Relaxed crystal structures

Ag3PS4 (Pmn21), relaxed in r2SCAN:
{"group": "Pmn2_1", "cell": {"a": 7.64, "b": 6.902, "c": 6.518}, "sites": [["Ag", "2a", 0, 0.1469, 0], ["Ag", "4b", 0.2245, 0.3006, 0.4476], ["P", "2a", 0, 0.806, 0.4711], ["S", "2a", 0, 0.0776, 0.6022], ["S", "2a", 0, 0.8084, 0.157], ["S", "4b", 0.2202, 0.6577, 0.5694]]}

La3AlS6 (Cmc21), relaxed in r2SCAN:
{"group": "Cmc2_1", "cell": {"a": 11.184, "b": 13.945, "c": 6.722}, "sites": [["La", "4a", 0, 0.1041, 0], ["La", "8b", 0.186, 0.398, 0.0684], ["Al", "4a", 0, 0.3039, 0.6162], ["S", "4a", 0, 0.2852, 0.2824], ["S", "4a", 0, 0.456, 0.7432], ["S", "8b", 0.1587, 0.2388, 0.7737], ["S", "8b", 0.1607, 0.021, 0.2855]]}

CuPS (Pnma), relaxed in r2SCAN:
{"group": "Pnma", "cell": {"a": 11.079, "b": 3.547, "c": 5.283}, "sites": [["Cu", "4c", 0.1598, 0.25, 0.0934], ["P", "4c", 0.0079, 0.25, 0.3611], ["S", "4c", 0.336, 0.25, 0.3136]]}

CuPS (Pbcn), relaxed in r2SCAN:
{"group": "Pbcn", "cell": {"a": 11.135, "b": 6.253, "c": 5.963}, "sites": [["Cu", "8d", 0.1603, 0.6529, 0.0872], ["P", "8d", -0.0081, 0.1694, 0.0585], ["S", "8d", 0.1616, 0.2995, 0.9708]]}
